Relaxed structures from a DFT study of the reaction C6H13S* + H2 → HexSH + H* at a full inhibitor layer of hexanethiol (bound by HexSH → C6H13S* + ½ H2; 5.7 per nm²) on bare Ru(0001)

They can include metastable forms and reference structures, such as a clean host or a free molecule. Learned potentials proposed many of the starting structures, and made any amorphous part.

A slab (C54H117Ru100S9), relaxed in r2SCAN+rVV10 with the first 50 atoms held:
280
Lattice="13.485 0 0 -6.7425 11.6784 0 0 0 32.5" pbc="T T F"
Ru 0 1.557 6
Ru 2.697 1.557 6
Ru 5.394 1.557 6
Ru 8.091 1.557 6
Ru 10.788 1.557 6
Ru -1.349 3.893 6
Ru 1.348 3.893 6
Ru 4.045 3.893 6
Ru 6.742 3.893 6
Ru 9.439 3.893 6
Ru -2.697 6.229 6
Ru 0 6.229 6
Ru 2.697 6.229 6
Ru 5.394 6.229 6
Ru 8.091 6.229 6
Ru -4.046 8.564 6
Ru -1.349 8.564 6
Ru 1.348 8.564 6
Ru 4.045 8.564 6
Ru 6.742 8.564 6
Ru -5.394 10.9 6
Ru -2.697 10.9 6
Ru 0 10.9 6
Ru 2.697 10.9 6
Ru 5.394 10.9 6
Ru 1.348 0.779 8.126
Ru 4.045 0.779 8.126
Ru 6.742 0.779 8.126
Ru 9.439 0.779 8.126
Ru 12.136 0.779 8.126
Ru 0 3.114 8.126
Ru 2.697 3.114 8.126
Ru 5.394 3.114 8.126
Ru 8.091 3.114 8.126
Ru 10.788 3.114 8.126
Ru -1.349 5.45 8.126
Ru 1.348 5.45 8.126
Ru 4.045 5.45 8.126
Ru 6.742 5.45 8.126
Ru 9.439 5.45 8.126
Ru -2.697 7.786 8.126
Ru 0 7.786 8.126
Ru 2.697 7.786 8.126
Ru 5.394 7.786 8.126
Ru 8.091 7.786 8.126
Ru -4.046 10.121 8.126
Ru -1.349 10.121 8.126
Ru 1.348 10.121 8.126
Ru 4.045 10.121 8.126
Ru 6.742 10.121 8.126
Ru 0 1.557 10.232
Ru 2.692 1.56 10.234
Ru 8.091 1.558 10.228
Ru 4.041 3.893 10.24
Ru 9.43 3.904 10.249
Ru -2.715 6.233 10.238
Ru 5.39 6.238 10.235
Ru -4.051 8.566 10.244
Ru -1.344 8.566 10.241
Ru 1.348 8.555 10.234
Ru 4.035 8.56 10.245
Ru 6.734 8.565 10.248
Ru -5.392 10.906 10.233
Ru -2.699 10.899 10.246
Ru 0.012 10.904 10.248
Ru 2.692 10.905 10.24
Ru 5.401 1.553 10.25
Ru 10.786 1.561 10.255
Ru -1.366 3.894 10.281
Ru 1.348 3.889 10.254
Ru 6.75 3.896 10.26
Ru 0 6.218 10.251
Ru 2.69 6.228 10.258
Ru 8.124 6.214 10.285
Ru 5.4 10.895 10.25
Ru 9.459 0.74 12.305
Ru 1.352 0.77 12.29
Ru 4.088 0.759 12.3
Ru 6.75 0.782 12.324
Ru 12.116 0.814 12.314
Ru -0.003 3.103 12.329
Ru 2.719 3.098 12.325
Ru 5.425 3.112 12.317
Ru 8.084 3.093 12.307
Ru 10.802 3.105 12.324
Ru 1.307 5.41 12.339
Ru 4.045 5.436 12.296
Ru -1.342 5.452 12.306
Ru 6.715 5.466 12.311
Ru -2.696 7.804 12.271
Ru 0.003 7.778 12.307
Ru 2.73 7.757 12.328
Ru 5.409 7.766 12.299
Ru 8.054 7.803 12.317
Ru -4.039 10.12 12.32
Ru -1.373 10.11 12.307
Ru 1.354 10.096 12.303
Ru 4.047 10.115 12.306
Ru 6.748 10.13 12.312
Ru 9.442 5.457 12.579
S 1.328 8.571 14.028
S 10.812 0.001 14.089
S 5.424 0.07 14.101
S 4.078 3.956 14.067
S 6.699 7.135 14.15
S -5.416 10.958 14.062
S 9.156 3.772 14.181
S -2.697 6.601 14.165
S 0.724 4.093 14.29
H -1.512 4.312 15.27
H 7.152 4.261 15.414
H -2.846 8.626 15.429
H 1.714 1.122 15.542
H 2.816 5.325 15.528
H -4.346 7.694 15.538
H 4.836 7.926 15.468
H 6.182 9.075 15.467
H 9.054 0.482 15.64
H 5.487 1.871 15.635
C -0.495 4.478 15.63
C -3.257 7.631 15.621
C 5.917 8.022 15.6
C 1.149 0.193 15.662
H 0.087 0.453 15.699
C 10.143 0.556 15.717
C 5.08 0.863 15.736
C 8.208 4.35 15.681
C 3.8 4.864 15.657
H 4.559 5.648 15.666
H 3.993 0.938 15.815
H 10.406 1.616 15.772
H 8.446 5.41 15.783
H -0.379 5.544 15.84
C 0.993 9.077 15.765
H -0.083 9.272 15.78
H 1.514 10.03 15.889
H -0.511 2.6 16.682
H 0.92 7.12 16.67
H 6.759 0.009 16.773
H 8.233 2.534 16.838
H 3.21 3.121 16.762
H 2.487 7.909 16.782
C 1.406 8.089 16.836
H 3.66 10.395 16.809
H -4.083 10.832 16.786
C 5.676 0.112 16.909
C -0.175 3.63 16.854
C 8.568 3.574 16.93
C 3.867 3.99 16.889
H 6.181 6.371 16.949
H -1.689 6.939 16.905
C -2.779 7.051 16.934
C 6.397 7.446 16.916
H -5.677 10.11 16.895
H -1.474 10.772 16.937
C -5.15 11.071 16.869
C 3.951 11.45 16.891
H 5.047 11.466 16.868
H 9.66 3.537 17.034
H 0.912 3.575 16.987
H 4.883 3.597 17.006
H 7.488 7.533 16.979
H -3.181 6.038 17.061
H -1.888 4.244 18.028
H 1.841 1.133 18.117
C -0.797 4.186 18.131
H 6.877 4.223 18.111
C 3.471 4.76 18.145
H 2.419 5.064 18.069
C -3.153 7.904 18.143
H 4.673 8.061 18.06
C 5.768 8.121 18.131
H -2.686 8.894 18.052
H 6.01 9.191 18.129
C 1.324 0.164 18.157
H 0.254 0.406 18.211
H 9.098 0.37 18.21
C 10.197 0.361 18.208
C 5.381 0.816 18.23
H 5.848 1.809 18.224
C 7.973 4.207 18.186
H 8.283 5.259 18.239
H 4.049 5.692 18.199
H -4.235 8.086 18.154
C 1.026 8.653 18.203
H -0.06 8.811 18.233
H 4.301 0.992 18.312
H 10.501 1.415 18.263
H -0.457 5.222 18.263
H 1.472 9.652 18.306
H -0.858 2.374 19.304
H 0.968 6.819 19.341
H 8.038 2.457 19.447
H 3.143 3.01 19.36
H 0.645 3.264 19.437
C -0.445 3.389 19.381
C 3.689 3.961 19.423
H 5.955 6.427 19.449
C 6.23 7.49 19.44
H 2.522 7.627 19.37
C 1.44 7.809 19.4
H -5.507 10.118 19.443
H 3.631 10.26 19.413
H -1.333 10.719 19.448
H -3.932 10.886 19.391
C -5.009 11.098 19.419
C 3.954 11.309 19.446
H 5.052 11.285 19.439
H 0.199 11.566 19.396
C 5.856 0.044 19.454
H 9.485 3.443 19.508
C 8.388 3.498 19.468
H 4.75 3.689 19.502
H -3.189 6.256 19.524
H -1.649 7.086 19.45
C -2.734 7.255 19.456
H 7.328 7.51 19.483
H -2.031 4.163 20.612
H 2.19 4.923 20.622
H 4.572 8.17 20.624
H -2.639 9.051 20.632
C 1.395 0.19 20.689
H 9.115 0.307 20.731
C 10.212 0.278 20.737
H 0.32 0.408 20.697
H 1.893 1.167 20.657
C -0.941 4.047 20.662
H 6.779 4.23 20.693
C 7.875 4.184 20.727
C 3.264 4.708 20.678
H -0.539 5.067 20.716
H 8.215 5.228 20.73
H 3.762 5.685 20.699
C -3.114 8.063 20.688
C 5.667 8.171 20.679
H -4.193 8.254 20.677
C 1.066 8.479 20.717
H -0.015 8.663 20.727
H 5.963 9.227 20.676
C 5.509 0.745 20.761
H 4.424 0.902 20.805
H 10.534 1.327 20.752
H 5.955 1.747 20.76
H 1.535 9.471 20.754
H -0.981 2.271 21.91
C -0.56 3.281 21.921
H 7.974 2.457 22.037
H 3.082 2.97 21.966
H 0.525 3.181 22.003
C 8.324 3.492 22.007
C 3.573 3.947 21.96
H 5.796 6.468 22.017
H 0.982 6.697 21.954
H -1.646 7.209 22.039
C -2.726 7.376 21.99
H 2.542 7.513 21.983
C 6.119 7.512 21.974
C 1.462 7.679 21.95
H -5.477 10.169 22.031
H 3.618 10.21 22.016
H -1.23 10.663 22.031
H -3.888 10.931 21.992
C -4.962 11.132 21.964
C 3.959 11.249 21.992
H 5.052 11.234 22.034
H 0.31 11.515 21.988
C -0.774 11.656 21.993
H 9.415 3.47 22.077
H 4.648 3.769 22.06
H -3.212 6.4 22.075
H 7.21 7.519 22.058
H -0.919 3.782 22.822
H 3.24 4.494 22.844
H 5.714 8.024 22.85
H 1.524 0.032 22.854
H 10.34 0.063 22.897
H 5.704 0.502 22.914
H 7.943 4.001 22.894
H -3.012 7.97 22.861
H 1.174 8.195 22.869

A slab (C48H105Ru100S8), relaxed in r2SCAN+rVV10 with the first 50 atoms held:
261
Lattice="13.485 0 0 -6.7425 11.6784 0 0 0 32.5" pbc="T T F"
Ru 0 1.557 6
Ru 2.697 1.557 6
Ru 5.394 1.557 6
Ru 8.091 1.557 6
Ru 10.788 1.557 6
Ru -1.349 3.893 6
Ru 1.348 3.893 6
Ru 4.045 3.893 6
Ru 6.742 3.893 6
Ru 9.439 3.893 6
Ru -2.697 6.229 6
Ru 0 6.229 6
Ru 2.697 6.229 6
Ru 5.394 6.229 6
Ru 8.091 6.229 6
Ru -4.046 8.564 6
Ru -1.349 8.564 6
Ru 1.348 8.564 6
Ru 4.045 8.564 6
Ru 6.742 8.564 6
Ru -5.394 10.9 6
Ru -2.697 10.9 6
Ru 0 10.9 6
Ru 2.697 10.9 6
Ru 5.394 10.9 6
Ru 1.348 0.779 8.126
Ru 4.045 0.779 8.126
Ru 6.742 0.779 8.126
Ru 9.439 0.779 8.126
Ru 12.136 0.779 8.126
Ru 0 3.114 8.126
Ru 2.697 3.114 8.126
Ru 5.394 3.114 8.126
Ru 8.091 3.114 8.126
Ru 10.788 3.114 8.126
Ru -1.349 5.45 8.126
Ru 1.348 5.45 8.126
Ru 4.045 5.45 8.126
Ru 6.742 5.45 8.126
Ru 9.439 5.45 8.126
Ru -2.697 7.786 8.126
Ru 0 7.786 8.126
Ru 2.697 7.786 8.126
Ru 5.394 7.786 8.126
Ru 8.091 7.786 8.126
Ru -4.046 10.121 8.126
Ru -1.349 10.121 8.126
Ru 1.348 10.121 8.126
Ru 4.045 10.121 8.126
Ru 6.742 10.121 8.126
Ru 0 1.555 10.236
Ru 2.69 1.564 10.234
Ru 5.4 1.557 10.248
Ru 8.088 1.559 10.226
Ru 4.04 3.896 10.238
Ru 6.746 3.894 10.242
Ru 9.43 3.905 10.241
Ru -2.715 6.234 10.239
Ru -0.003 6.219 10.247
Ru 5.397 6.242 10.248
Ru -4.053 8.57 10.243
Ru -1.346 8.566 10.237
Ru 1.351 8.559 10.233
Ru -5.397 10.906 10.235
Ru -2.703 10.899 10.245
Ru 2.694 10.901 10.24
Ru 10.783 1.563 10.252
Ru -1.369 3.896 10.275
Ru 1.351 3.89 10.256
Ru 2.692 6.231 10.262
Ru 8.119 6.217 10.286
Ru 4.045 8.557 10.254
Ru 6.731 8.558 10.259
Ru 0.011 10.903 10.251
Ru 5.402 10.894 10.254
Ru 9.456 0.747 12.297
Ru 1.349 0.777 12.296
Ru 4.088 0.76 12.289
Ru 6.748 0.797 12.323
Ru 12.109 0.823 12.314
Ru -0.005 3.11 12.331
Ru 2.717 3.103 12.329
Ru 5.422 3.121 12.317
Ru 8.093 3.111 12.3
Ru 10.802 3.116 12.311
Ru -1.345 5.444 12.298
Ru 1.301 5.422 12.333
Ru 4.059 5.452 12.304
Ru 6.737 5.478 12.3
Ru -2.703 7.802 12.281
Ru 0 7.78 12.302
Ru 2.733 7.76 12.336
Ru 5.392 7.777 12.319
Ru 8.069 7.782 12.302
Ru -4.049 10.121 12.322
Ru -1.383 10.114 12.307
Ru 1.354 10.099 12.306
Ru 4.05 10.119 12.32
Ru 6.747 10.107 12.321
Ru 9.423 5.465 12.601
H 6.73 7.012 13.42
S 1.296 8.576 14.031
S 5.418 0.03 14.089
S 10.791 0.009 14.094
S 4.075 3.966 14.066
S -5.463 10.973 14.067
S 9.043 3.822 14.24
S -2.838 6.677 14.223
S 0.657 4.154 14.295
H -1.616 4.27 15.195
H 6.884 4.297 15.211
H 8.699 7.505 15.431
H 8.906 0.447 15.508
H 2.898 5.427 15.511
H -3.431 8.641 15.46
H -0.138 0.418 15.585
H 1.49 1.108 15.612
C 7.901 4.396 15.599
C -0.627 4.521 15.582
C -3.707 7.591 15.594
C 0.925 0.172 15.658
C 9.983 0.526 15.676
H 3.741 0.713 15.661
C 4.832 0.705 15.706
H 5.184 1.739 15.699
C 3.818 4.86 15.673
H 8.117 5.456 15.748
H -0.271 9.158 15.687
H 10.233 1.587 15.778
H -0.601 5.599 15.76
H 4.654 5.561 15.751
C 0.811 9.021 15.751
H 1.27 9.996 15.935
H 0.775 7.039 16.595
H 7.763 2.571 16.733
H -0.451 2.666 16.652
H 2.951 3.174 16.673
H 3.426 10.34 16.737
C -0.3 3.735 16.842
H 2.285 7.903 16.85
C 1.196 8.024 16.824
H -0.303 11.513 16.835
C 8.137 3.595 16.865
C 3.717 3.935 16.865
C -3.243 7.036 16.925
H 7.439 10.091 16.872
H -1.793 10.584 16.873
H -4.425 10.77 16.884
C -5.489 11.036 16.89
C 3.705 11.392 16.868
H 4.8 11.412 16.925
C -1.393 11.606 16.898
H 4.662 3.398 16.998
H 9.218 3.503 17.031
H 9.996 5.968 16.983
H -2.147 7.087 16.963
H 0.764 3.856 17.083
H -2.199 4.063 17.821
C -1.13 4.181 18.041
H 6.422 4.293 17.993
H 2.404 5.181 18.035
H 8.758 0.261 18.092
H 1.444 1.107 18.132
C 7.512 4.229 18.105
C 3.383 4.698 18.144
H 8.574 7.742 18.104
C -3.814 7.759 18.138
H -0.408 8.637 18.123
H -3.527 8.818 18.104
C 0.924 0.139 18.157
C 9.855 0.265 18.161
H -0.146 0.382 18.164
C 4.969 0.602 18.211
H 3.886 0.778 18.236
H 5.434 1.595 18.249
H -0.977 5.257 18.197
H 7.868 5.263 18.194
C 0.684 8.525 18.173
H 10.142 1.32 18.263
H 4.107 5.512 18.282
H 1.076 9.537 18.343
H -1.05 2.375 19.221
H 2.696 2.968 19.232
H 0.611 6.652 19.241
H 7.474 2.443 19.319
C -0.787 3.436 19.325
H 3.227 10.139 19.337
H 8.953 3.371 19.442
C 7.86 3.47 19.379
C 3.386 3.81 19.381
C -3.328 7.138 19.442
H -2.229 7.128 19.445
H 2.128 7.514 19.415
C 1.04 7.655 19.369
H -1.832 10.496 19.418
C -5.461 11.085 19.442
C 3.544 11.188 19.41
H -0.278 11.303 19.415
C -1.36 11.488 19.443
H 4.38 3.36 19.5
H 0.301 3.46 19.478
H 9.853 6.083 19.475
H 7.528 10.106 19.457
H -4.383 10.877 19.456
H 4.64 11.169 19.464
H 10.923 3.989 20.407
H 8.631 0.134 20.628
H 1.377 1.179 20.648
C -1.476 4.015 20.554
H 6.255 4.201 20.612
H 1.987 4.932 20.562
H -1.216 5.077 20.639
H -0.537 8.42 20.611
C 9.727 0.126 20.685
C 0.9 0.192 20.689
H -0.179 0.387 20.671
C 5.022 0.512 20.745
H 10.028 1.18 20.733
C 7.349 4.134 20.651
C 3.011 4.553 20.656
H 7.714 5.168 20.686
C -3.825 7.849 20.692
H 8.564 7.872 20.684
C 0.546 8.261 20.677
H -3.505 8.897 20.662
H 3.944 0.712 20.76
H 5.505 1.496 20.764
H 3.65 5.44 20.754
H 0.985 9.261 20.79
H 12.074 2.241 21.804
H 2.502 2.805 21.839
C -1.115 3.293 21.845
H 0.404 6.432 21.838
H 7.426 2.36 21.901
C 7.779 3.395 21.911
C 3.133 3.695 21.908
C 0.869 7.42 21.904
H 3.122 10.035 21.932
C 3.433 11.083 21.948
H -0.035 3.322 22.019
H 8.87 3.364 21.991
H 9.818 6.158 22.042
C -3.33 7.196 21.976
H -2.238 7.188 22.015
H 1.946 7.267 22.003
H -1.805 10.418 21.994
H -4.39 10.994 22.043
H 4.522 11.101 22.043
C -5.468 11.167 21.985
H -0.242 11.229 22.009
C -1.322 11.399 21.983
H 4.162 3.353 22.05
H 7.525 10.193 22.058
H -1.606 3.744 22.71
H 7.393 3.872 22.813
H 2.836 4.245 22.803
H 0.511 7.894 22.82
H 3.012 11.542 22.845
H 0.985 0.076 22.859
H 5.141 0.242 22.901
H -3.692 7.723 22.861

A slab (C48H105Ru100S8), relaxed in r2SCAN+rVV10 with the first 50 atoms held:
261
Lattice="13.485 0 0 -6.7425 11.6784 0 0 0 32.5" pbc="T T F"
Ru 0 1.557 6
Ru 2.697 1.557 6
Ru 5.394 1.557 6
Ru 8.091 1.557 6
Ru 10.788 1.557 6
Ru -1.348 3.893 6
Ru 1.348 3.893 6
Ru 4.045 3.893 6
Ru 6.742 3.893 6
Ru 9.44 3.893 6
Ru -2.697 6.228 6
Ru 0 6.228 6
Ru 2.697 6.228 6
Ru 5.394 6.228 6
Ru 8.091 6.228 6
Ru -4.045 8.564 6
Ru -1.348 8.564 6
Ru 1.348 8.564 6
Ru 4.045 8.564 6
Ru 6.742 8.564 6
Ru -5.394 10.9 6
Ru -2.697 10.9 6
Ru 0 10.9 6
Ru 2.697 10.9 6
Ru 5.394 10.9 6
Ru 1.348 0.779 8.126
Ru 4.045 0.779 8.126
Ru 6.742 0.779 8.126
Ru 9.44 0.779 8.126
Ru 12.136 0.779 8.126
Ru 0 3.114 8.126
Ru 2.697 3.114 8.126
Ru 5.394 3.114 8.126
Ru 8.091 3.114 8.126
Ru 10.788 3.114 8.126
Ru -1.348 5.45 8.126
Ru 1.348 5.45 8.126
Ru 4.045 5.45 8.126
Ru 6.742 5.45 8.126
Ru 9.44 5.45 8.126
Ru -2.697 7.786 8.126
Ru 0 7.786 8.126
Ru 2.697 7.786 8.126
Ru 5.394 7.786 8.126
Ru 8.091 7.786 8.126
Ru -4.045 10.121 8.126
Ru -1.348 10.121 8.126
Ru 1.348 10.121 8.126
Ru 4.045 10.121 8.126
Ru 6.742 10.121 8.126
Ru -0.001 1.556 10.238
Ru 2.692 1.566 10.233
Ru 5.399 1.559 10.246
Ru 8.088 1.558 10.226
Ru 4.041 3.897 10.237
Ru 6.743 3.898 10.239
Ru 9.435 3.9 10.229
Ru -0.004 6.224 10.242
Ru 5.396 6.241 10.245
Ru -4.046 8.569 10.248
Ru -1.347 8.562 10.246
Ru 1.348 8.561 10.233
Ru 4.043 8.554 10.246
Ru -5.397 10.907 10.234
Ru -2.702 10.898 10.246
Ru 2.695 10.9 10.238
Ru 10.785 1.566 10.254
Ru -1.364 3.895 10.273
Ru 1.353 3.889 10.257
Ru -2.715 6.233 10.269
Ru 2.693 6.234 10.259
Ru 8.117 6.214 10.282
Ru 6.729 8.559 10.259
Ru 0.01 10.902 10.254
Ru 5.401 10.892 10.25
Ru 9.444 0.743 12.304
Ru 1.352 0.788 12.295
Ru 4.09 0.761 12.286
Ru 6.744 0.805 12.321
Ru 12.124 0.809 12.309
Ru 0.006 3.116 12.33
Ru 2.713 3.102 12.33
Ru 5.418 3.129 12.322
Ru 8.071 3.103 12.288
Ru 10.805 3.116 12.33
Ru 1.306 5.435 12.323
Ru -1.32 5.452 12.291
Ru 4.059 5.455 12.308
Ru 6.729 5.478 12.303
Ru -2.714 7.801 12.324
Ru -0.006 7.773 12.309
Ru 2.723 7.766 12.332
Ru 5.384 7.779 12.317
Ru 8.065 7.785 12.29
Ru -4.05 10.126 12.318
Ru -1.385 10.121 12.308
Ru 1.351 10.103 12.31
Ru 4.063 10.121 12.315
Ru 6.751 10.115 12.323
Ru 9.441 5.5 12.58
H 6.688 6.993 13.402
S 1.264 8.591 14.04
S 5.42 0.01 14.093
S 9.257 3.741 14.075
S 4.063 3.96 14.064
S -5.481 11.01 14.072
S 4.011 11.642 14.06
S 0.567 4.257 14.289
S -3.213 6.856 14.355
H -1.757 4.373 15.015
H -4.744 8.582 15.133
H 8.033 6.969 15.224
H 7.486 4.594 15.417
C 8.931 7.551 15.439
H 13.226 0.43 15.516
H 3.632 0.789 15.501
C -0.809 4.674 15.463
H 3.077 5.539 15.537
H -0.833 5.756 15.605
H -0.497 8.937 15.562
C 0.784 0.135 15.67
C 4.696 0.626 15.681
H 1.386 1.045 15.744
C 8.437 4.124 15.689
C 3.877 4.813 15.704
C 0.581 8.866 15.729
H 9.108 0.044 15.774
H 5.176 1.597 15.821
C 3.452 11.609 15.816
H 4.817 5.354 15.852
H 7.656 2.144 15.966
H 3.49 9.474 16.049
H 0.949 9.844 16.05
H 9.075 4.853 16.193
H 10.621 0.83 16.271
H 0.778 6.795 16.288
C 8.26 2.873 16.521
H -0.519 2.851 16.554
H 2.643 3.311 16.589
H 4.953 10.275 16.584
H -2.265 10.395 16.63
C 3.862 10.362 16.573
H 9.242 2.412 16.67
C 0.924 7.784 16.734
H 7.161 9.964 16.683
C -0.574 3.927 16.765
C 3.557 3.863 16.836
C -1.795 11.364 16.839
H 4.355 3.122 16.94
C -4.171 7.437 16.912
C -5.785 10.9 16.862
H -0.72 11.171 16.932
H -3.466 6.606 17.045
H 1.984 7.848 17.003
H -4.728 10.628 16.974
H 0.402 4.207 17.184
H -3.632 8.337 17.236
H 10.839 3.966 17.345
H 7.57 6.307 17.442
H -1.004 7.802 17.677
H 7.392 8.025 17.712
H 6.593 3.447 17.78
C -1.67 4.191 17.793
C 8.102 7.196 17.806
C 7.649 3.162 17.889
H 12.862 0.093 18.03
H 3.361 0.518 18.049
H -1.691 5.259 18.042
C 0.044 7.948 17.97
H 2.221 10.443 17.967
C 3.319 10.426 18
H 2.64 5.392 18.051
C -6.294 11.555 18.141
C 4.421 0.252 18.154
C 3.38 4.59 18.166
H 0.937 0.851 18.277
H 8.151 4.033 18.332
H 0.113 8.987 18.32
H 7.283 1.101 18.417
H 4.944 1.19 18.375
H 4.323 5.082 18.443
H 3.534 8.324 18.46
H 3.614 11.382 18.454
C 7.781 1.982 18.842
H 11.924 2.301 18.816
H 0.34 5.977 18.802
H 8.843 1.711 18.923
C 3.776 9.295 18.911
H 1.975 3.204 19.016
H 4.869 9.319 19.002
C -1.505 3.37 19.065
C 0.377 7.023 19.131
H -2.685 10.035 19.11
H 6.964 9.71 19.229
C 2.943 3.651 19.283
H 9.227 6.202 19.343
C 8.468 6.992 19.269
C -2.147 10.97 19.322
H 3.648 2.814 19.356
C -6.078 10.702 19.381
H -1.089 10.687 19.403
H -0.498 3.528 19.477
H 1.409 7.202 19.457
H -5.004 10.526 19.52
H 9.941 3.6 19.697
H 6.807 5.713 19.736
H -4.546 7.903 19.664
H -1.598 7.02 19.973
C 10.942 3.693 20.132
C 7.273 6.621 20.138
H 6.513 7.408 20.061
C 7.233 2.259 20.235
H 6.16 2.476 20.167
H 2.056 9.348 20.196
C -0.573 7.224 20.307
C 3.148 9.38 20.298
H -2.44 4.743 20.43
H 2.175 5.202 20.548
H 5.742 11.465 20.493
H 3.076 0.163 20.574
H 7.698 3.172 20.629
C 2.827 4.328 20.641
H -0.56 8.282 20.596
C 6.82 11.326 20.639
H 3.379 10.358 20.738
C -2.616 11.537 20.656
H 7.061 0.173 20.804
H 0.495 0.653 20.773
H 3.408 7.287 20.805
H 4.686 0.775 20.873
H 3.811 4.712 20.938
H 10.917 1.745 21.08
C 7.478 1.104 21.196
C 3.613 8.272 21.232
H 8.549 0.945 21.342
H -0.23 5.3 21.254
C 11.053 2.795 21.356
H 1.29 3.032 21.445
H 4.69 8.334 21.405
C -0.238 6.362 21.516
C 7.651 6.403 21.596
H -2.99 9.621 21.6
C 2.284 3.4 21.718
H 8.393 5.606 21.689
H 2.93 2.528 21.849
H -1.446 2.884 21.821
H 6.669 9.479 21.763
C -2.447 10.549 21.801
H 0.751 6.608 21.91
H -1.394 10.288 21.938
C 7.069 10.489 21.886
H 8.087 7.308 22.027
H 10.304 3.042 22.111
H -5.346 10.394 22.084
H 7.03 1.283 22.176
H 6.786 6.126 22.202
H 3.118 8.327 22.204
H -0.963 6.5 22.32
H 2.197 3.903 22.682
H -2.814 10.956 22.746
H 6.602 10.927 22.769
